Relaxed point defects in Ho2O3 (C2/m)

Each is one defect in a periodic cell, named by the atoms that it adds and removes. Nearby atoms may have rearranged, and its site needn't be the most stable one. Unless it was free, the lattice is the bulk crystal's, which may come from another functional.

One interstitial H atom (HHo60O90, charge +1), loosely relaxed in r2SCAN:
151
Lattice="-5.4193 8.6438 -8.4094 -5.4193 -8.6438 -8.4094 -13.8438 0 -0.0071" pbc="T T T"
O -10.828 0.002 -16.766
O -20.216 0.002 -16.584
Ho -22.242 0.002 -15.726
Ho -18.493 0.002 -15.264
O -9.474 -1.706 -14.447
O -16.414 0.001 -14.447
O -9.473 1.711 -14.448
O -18.673 -1.735 -13.947
O -18.672 1.739 -13.947
O -11.772 0.004 -13.774
O -14.321 -1.756 -13.666
O -21.154 0.002 -13.653
O -14.324 1.76 -13.665
Ho -9.687 -3.459 -12.716
Ho -16.667 -1.76 -12.746
Ho -9.409 0.003 -12.749
Ho -16.666 1.765 -12.746
Ho -9.688 3.464 -12.716
Ho -13.484 -3.46 -12.513
Ho -20.361 -1.758 -12.498
Ho -13.774 0.001 -12.535
Ho -20.362 1.762 -12.498
Ho -13.484 3.463 -12.513
H -11.577 0.004 -12.42
O -8.923 -5.184 -11.569
O -15.861 -3.461 -11.579
O -8.846 -1.746 -11.589
O -15.875 0.002 -11.602
O -8.842 1.752 -11.592
O -15.862 3.466 -11.579
O -8.924 5.188 -11.569
O -11.368 0.003 -11.377
O -18.342 -5.195 -11.3
O -11.412 -3.438 -11.297
O -18.35 -1.738 -11.297
O -18.351 1.741 -11.298
O -11.411 3.441 -11.297
O -18.342 5.199 -11.301
O -13.68 -5.171 -10.8
O -20.592 -3.474 -10.784
O -13.702 -1.701 -10.804
O -20.603 0.001 -10.798
O -13.703 1.706 -10.804
O -20.592 3.479 -10.784
O -13.68 5.174 -10.8
Ho -18.533 -6.912 -9.983
Ho -11.596 -5.186 -9.999
Ho -18.519 -3.469 -9.977
Ho -11.64 -1.756 -9.954
Ho -18.53 0.002 -9.981
Ho -11.642 1.761 -9.952
Ho -18.519 3.472 -9.978
Ho -11.595 5.19 -10
Ho -18.534 6.916 -9.982
Ho -14.769 -6.91 -9.585
Ho -7.849 -5.191 -9.554
Ho -14.792 -3.454 -9.574
Ho -7.833 -1.732 -9.553
Ho -7.833 1.736 -9.553
Ho -14.792 3.458 -9.574
Ho -7.85 5.195 -9.554
Ho -14.769 6.913 -9.585
Ho -14.783 0.002 -9.535
O -16.792 -6.909 -8.688
O -9.876 -5.177 -8.675
O -16.801 -3.457 -8.659
O -9.877 -1.722 -8.695
O -16.805 0.002 -8.667
O -9.877 1.726 -8.696
O -16.802 3.461 -8.66
O -9.876 5.182 -8.675
O -16.792 6.914 -8.688
O -12.358 0.003 -8.458
O -12.328 -6.906 -8.417
O -5.416 -5.206 -8.386
O -12.346 -3.428 -8.439
O -5.424 -1.731 -8.414
O -5.425 1.735 -8.415
O -12.346 3.433 -8.439
O -5.417 5.209 -8.386
O -12.329 6.91 -8.417
O -14.805 -5.181 -8.175
O -7.877 -3.458 -8.152
O -14.811 -1.728 -8.156
O -7.877 0.002 -8.156
O -14.811 1.732 -8.156
O -7.877 3.461 -8.152
O -14.806 5.185 -8.175
O -7.878 -6.92 -8.126
O -7.878 6.924 -8.127
Ho -9.928 -6.905 -7.281
Ho -16.819 -5.188 -7.259
Ho -9.9 -3.449 -7.264
Ho -16.834 -1.728 -7.254
Ho -9.899 0.003 -7.269
Ho -16.834 1.733 -7.254
Ho -9.9 3.453 -7.264
Ho -16.82 5.193 -7.259
Ho -9.928 6.91 -7.281
Ho -13.089 -5.171 -6.853
Ho -13.087 5.175 -6.855
Ho -6.143 -6.92 -6.815
Ho -6.155 -3.463 -6.831
Ho -13.092 -1.724 -6.83
Ho -6.157 0.002 -6.834
Ho -13.094 1.729 -6.827
Ho -6.155 3.467 -6.832
Ho -6.145 6.925 -6.813
O -11.012 -5.165 -6.051
O -10.998 -1.721 -6.057
O -10.999 1.725 -6.056
O -11.012 5.169 -6.05
O -4.073 -3.466 -6.027
O -4.075 0.002 -6.033
O -4.073 3.469 -6.027
O -6.337 -5.196 -5.516
O -13.263 -3.449 -5.526
O -6.332 -1.73 -5.526
O -13.262 0.002 -5.52
O -6.332 1.734 -5.526
O -13.263 3.455 -5.526
O -6.337 5.2 -5.515
O -15.739 -5.177 -5.256
O -8.832 -3.459 -5.256
O -8.828 0.002 -5.264
O -8.833 3.463 -5.256
O -15.742 5.181 -5.254
O -15.759 -1.723 -5.248
O -15.757 1.727 -5.249
Ho -11.205 -3.446 -4.321
Ho -4.279 -1.725 -4.31
Ho -11.2 0.002 -4.316
Ho -4.279 1.73 -4.31
Ho -11.205 3.452 -4.32
Ho -14.981 -3.447 -4.1
Ho -8.057 -1.725 -4.115
Ho -14.987 0.002 -4.095
Ho -8.057 1.729 -4.115
Ho -14.982 3.451 -4.1
O -10.411 -1.724 -3.185
O -3.508 0.002 -3.161
O -10.412 1.729 -3.184
O -6.002 -1.729 -2.899
O -12.924 0.001 -2.884
O -6.003 1.733 -2.899
O -15.196 -1.72 -2.367
O -8.26 0.002 -2.39
O -15.196 1.724 -2.367
Ho -6.179 0.002 -1.591
Ho -2.441 0.002 -1.145
O -4.461 0.002 -0.267

One interstitial H atom (HHo60O90, charge -1), relaxed in r2SCAN:
151
Lattice="-5.4193 8.6438 -8.4094 -5.4193 -8.6438 -8.4094 -13.8438 0 -0.0071" pbc="T T T"
O -20.229 -0.02 -16.57
Ho -22.233 0.006 -15.647
Ho -18.431 -0.065 -15.352
O -16.379 -0.042 -14.465
O -9.516 -1.726 -14.436
O -9.48 1.768 -14.435
O -18.697 1.525 -13.982
O -18.682 -1.741 -13.944
O -11.757 0.033 -13.921
O -14.188 -1.74 -13.687
O -14.294 1.759 -13.651
O -21.243 -0.004 -13.608
Ho -9.707 -3.471 -12.72
Ho -16.631 -1.717 -12.719
Ho -9.673 0.016 -12.708
Ho -16.711 1.75 -12.733
Ho -9.721 3.456 -12.711
H -18.458 3.458 -12.619
Ho -13.472 -3.472 -12.51
Ho -20.389 -1.721 -12.516
Ho -13.504 0.018 -12.518
Ho -20.317 1.737 -12.505
Ho -13.469 3.457 -12.513
O -8.871 -5.188 -11.6
O -15.836 -3.446 -11.579
O -15.784 -0.001 -11.625
O -8.878 1.76 -11.581
O -8.878 5.153 -11.582
O -8.992 -1.742 -11.54
O -15.99 3.457 -11.479
O -18.339 -5.188 -11.304
O -11.425 -3.501 -11.297
O -18.338 -1.745 -11.291
O -11.419 0.031 -11.305
O -18.329 1.522 -11.255
O -11.413 3.456 -11.3
O -18.33 5.39 -11.253
O -13.711 -5.188 -10.786
O -20.609 -3.454 -10.781
O -13.663 -1.724 -10.792
O -20.642 -0.045 -10.773
O -13.695 1.76 -10.789
O -20.533 3.456 -10.774
O -13.695 5.153 -10.788
Ho -18.373 3.455 -10.235
Ho -18.52 -6.901 -9.981
Ho -18.519 -3.474 -9.982
Ho -11.559 -1.738 -10.041
Ho -11.609 1.729 -9.968
Ho -11.609 5.182 -9.969
Ho -11.673 -5.189 -9.898
Ho -18.589 -0.069 -9.887
Ho -18.59 6.979 -9.884
Ho -14.753 -6.924 -9.552
Ho -7.863 -5.188 -9.558
Ho -14.752 -3.452 -9.554
Ho -7.875 -1.744 -9.56
Ho -14.792 0.006 -9.59
Ho -7.821 1.728 -9.564
Ho -14.799 3.456 -9.562
Ho -7.822 5.184 -9.566
Ho -14.791 6.907 -9.588
O -16.784 -6.911 -8.664
O -9.885 -5.188 -8.675
O -16.783 -3.464 -8.665
O -9.887 -1.724 -8.659
O -16.795 -0.019 -8.665
O -9.856 1.735 -8.681
O -16.84 3.457 -8.677
O -9.856 5.177 -8.683
O -16.795 6.932 -8.663
O -5.425 -8.595 -8.373
O -12.34 -6.973 -8.445
O -5.429 -5.188 -8.421
O -12.342 -3.406 -8.444
O -5.424 -1.782 -8.375
O -12.329 0.05 -8.44
O -5.422 1.677 -8.379
O -12.333 3.457 -8.398
O -5.421 5.24 -8.377
O -12.329 6.865 -8.443
O -14.759 -5.188 -8.153
O -14.809 -1.711 -8.162
O -7.872 -0.01 -8.158
O -14.818 1.73 -8.16
O -7.872 3.457 -8.15
O -14.818 5.182 -8.158
O -7.872 6.922 -8.16
O -7.9 -6.909 -8.138
O -7.901 -3.467 -8.137
Ho -9.934 -6.914 -7.255
Ho -16.796 -5.187 -7.259
Ho -9.934 -3.462 -7.252
Ho -9.886 0.011 -7.257
Ho -16.849 1.721 -7.273
Ho -9.894 3.457 -7.262
Ho -16.849 5.192 -7.273
Ho -9.885 6.902 -7.26
Ho -16.813 -1.737 -7.24
Ho -13.013 -1.663 -6.94
Ho -6.088 3.458 -6.921
Ho -6.151 -6.911 -6.847
Ho -6.15 -3.461 -6.848
Ho -6.2 0.006 -6.778
Ho -13.084 1.742 -6.842
Ho -13.082 5.172 -6.842
Ho -6.2 6.911 -6.778
Ho -13.23 -5.184 -6.591
O -11.062 -5.186 -6.066
O -10.961 -1.69 -6.051
O -4.06 -3.498 -6.029
O -4.095 -0.005 -6.029
O -10.993 1.724 -6.045
O -4.048 3.457 -6.036
O -10.992 5.189 -6.047
O -13.279 -3.252 -5.57
O -6.35 -5.186 -5.516
O -6.337 -1.761 -5.512
O -13.265 0.012 -5.534
O -6.334 1.769 -5.523
O -13.262 3.458 -5.521
O -6.334 5.146 -5.523
O -15.571 -5.187 -5.356
O -8.769 0.009 -5.276
O -15.765 1.717 -5.25
O -8.876 -3.489 -5.24
O -15.824 -1.727 -5.201
O -8.884 3.455 -5.222
O -15.766 5.198 -5.247
Ho -11.293 -3.477 -4.321
Ho -4.254 -1.748 -4.302
Ho -11.213 -0.013 -4.307
Ho -4.288 1.741 -4.312
Ho -11.183 3.457 -4.311
Ho -14.898 -3.467 -4.095
Ho -8.086 -1.749 -4.108
Ho -14.971 -0.01 -4.107
Ho -8.053 1.739 -4.098
Ho -15 3.456 -4.105
O -10.364 -1.729 -3.213
O -10.416 1.715 -3.168
O -3.571 0.011 -3.135
O -5.999 -1.764 -2.897
O -12.92 0.012 -2.88
O -6.006 1.767 -2.888
O -15.224 -1.686 -2.364
O -8.244 -0.007 -2.381
O -15.19 1.723 -2.373
Ho -6.14 0.004 -1.632
Ho -2.455 0.011 -1.153
O -4.466 -0.009 -0.253

One interstitial H atom (HHo60O90, atomic moments summing to 0.7 μB), loosely relaxed in r2SCAN:
151
Lattice="-5.4193 8.6438 -8.4094 -5.4193 -8.6438 -8.4094 -13.8438 0 -0.0071" pbc="T T T"
O -20.223 -0.005 -16.568
Ho -22.239 0.001 -15.664
Ho -18.474 -0.024 -15.285
O -16.401 -0.013 -14.455
O -9.498 -1.725 -14.44
O -9.488 1.745 -14.438
O -18.678 1.667 -13.952
O -18.677 -1.732 -13.938
O -11.757 0.012 -13.932
O -14.238 -1.732 -13.665
O -21.193 -0.004 -13.648
O -14.276 1.737 -13.649
Ho -9.7 -3.463 -12.718
Ho -16.62 -1.729 -12.725
Ho -9.691 0.003 -12.718
Ho -16.626 1.727 -12.725
Ho -9.716 3.458 -12.717
H -18.503 3.457 -12.613
Ho -13.473 -3.463 -12.513
Ho -20.398 -1.73 -12.514
Ho -13.481 0.003 -12.514
Ho -20.39 1.725 -12.514
Ho -13.468 3.457 -12.513
O -8.91 -5.187 -11.577
O -15.838 -3.455 -11.581
O -8.935 -1.731 -11.567
O -15.826 -0.003 -11.59
O -8.898 1.74 -11.585
O -8.898 5.176 -11.588
O -15.887 3.457 -11.548
O -18.339 -5.187 -11.305
O -11.42 -3.467 -11.297
O -18.341 -1.732 -11.301
O -11.415 0.01 -11.3
O -18.337 1.67 -11.283
O -11.414 3.457 -11.299
O -18.337 5.244 -11.283
O -13.69 -5.186 -10.791
O -20.607 -3.457 -10.785
O -13.675 -1.724 -10.791
O -20.616 -0.011 -10.785
O -13.685 1.741 -10.792
O -20.587 3.457 -10.788
O -13.686 5.175 -10.79
Ho -18.521 -6.911 -9.988
Ho -11.622 -5.187 -9.959
Ho -18.521 -3.462 -9.989
Ho -11.59 -1.729 -9.999
Ho -18.542 -0.025 -9.955
Ho -11.605 1.729 -9.975
Ho -18.489 3.457 -10.026
Ho -11.605 5.186 -9.975
Ho -18.542 6.939 -9.955
Ho -14.769 -6.92 -9.566
Ho -7.857 -5.187 -9.562
Ho -14.769 -3.455 -9.568
Ho -7.86 -1.733 -9.562
Ho -14.779 0.001 -9.575
Ho -7.843 1.728 -9.562
Ho -14.78 3.457 -9.564
Ho -7.843 5.185 -9.564
Ho -14.78 6.913 -9.571
O -16.794 -6.916 -8.669
O -9.877 -5.186 -8.668
O -16.794 -3.457 -8.671
O -9.878 -1.727 -8.665
O -16.795 -0.005 -8.669
O -9.869 1.729 -8.673
O -16.805 3.457 -8.663
O -9.868 5.185 -8.675
O -16.797 6.919 -8.666
O -5.417 -8.635 -8.402
O -12.339 -6.922 -8.417
O -19.26 -5.187 -8.419
O -12.339 -3.451 -8.418
O -5.418 -1.738 -8.403
O -12.337 0.009 -8.42
O -5.417 1.725 -8.405
O -12.339 3.457 -8.41
O -5.417 5.19 -8.406
O -12.337 6.906 -8.42
O -14.792 -5.187 -8.169
O -14.802 -1.724 -8.162
O -7.876 -0.002 -8.154
O -14.804 1.727 -8.16
O -7.877 3.457 -8.156
O -14.805 5.186 -8.158
O -7.875 6.916 -8.158
O -7.886 -6.914 -8.15
O -7.887 -3.46 -8.147
Ho -9.913 -6.915 -7.261
Ho -16.817 -5.186 -7.266
Ho -9.914 -3.459 -7.259
Ho -16.818 -1.73 -7.258
Ho -9.894 0.003 -7.257
Ho -16.828 1.725 -7.263
Ho -9.897 3.458 -7.261
Ho -16.829 5.189 -7.261
Ho -9.894 6.912 -7.26
Ho -13.054 -1.704 -6.876
Ho -6.138 3.457 -6.857
Ho -6.15 -6.913 -6.848
Ho -13.12 -5.185 -6.793
Ho -6.15 -3.459 -6.847
Ho -6.163 -0.001 -6.822
Ho -13.077 1.734 -6.841
Ho -13.077 5.182 -6.841
Ho -6.164 6.915 -6.823
O -11.015 -5.187 -6.044
O -4.068 -3.474 -6.031
O -10.982 -1.716 -6.042
O -4.078 -0.005 -6.034
O -10.991 1.729 -6.042
O -4.066 3.457 -6.033
O -10.991 5.185 -6.044
O -6.344 -5.186 -5.524
O -13.258 -3.394 -5.542
O -6.337 -1.74 -5.521
O -13.258 0.004 -5.53
O -6.333 1.736 -5.522
O -13.258 3.458 -5.524
O -6.333 5.179 -5.523
O -15.689 -5.186 -5.293
O -8.819 0.002 -5.252
O -15.76 1.727 -5.251
O -8.857 -3.466 -5.237
O -15.773 -1.726 -5.242
O -8.84 3.457 -5.248
O -15.76 5.188 -5.249
Ho -11.206 -3.454 -4.314
Ho -4.272 -1.732 -4.311
Ho -11.201 0 -4.313
Ho -4.28 1.734 -4.31
Ho -11.194 3.458 -4.315
Ho -14.971 -3.454 -4.106
Ho -8.062 -1.732 -4.102
Ho -14.978 0 -4.107
Ho -8.054 1.734 -4.101
Ho -14.985 3.457 -4.105
O -10.407 -1.726 -3.177
O -3.515 0.002 -3.161
O -10.419 1.727 -3.17
O -5.996 -1.74 -2.892
O -12.921 0.002 -2.891
O -6.001 1.737 -2.889
O -15.196 -1.717 -2.378
O -8.257 -0.005 -2.379
O -15.187 1.728 -2.378
Ho -6.171 0 -1.59
Ho -2.44 0.004 -1.156
O -4.458 -0.002 -0.259
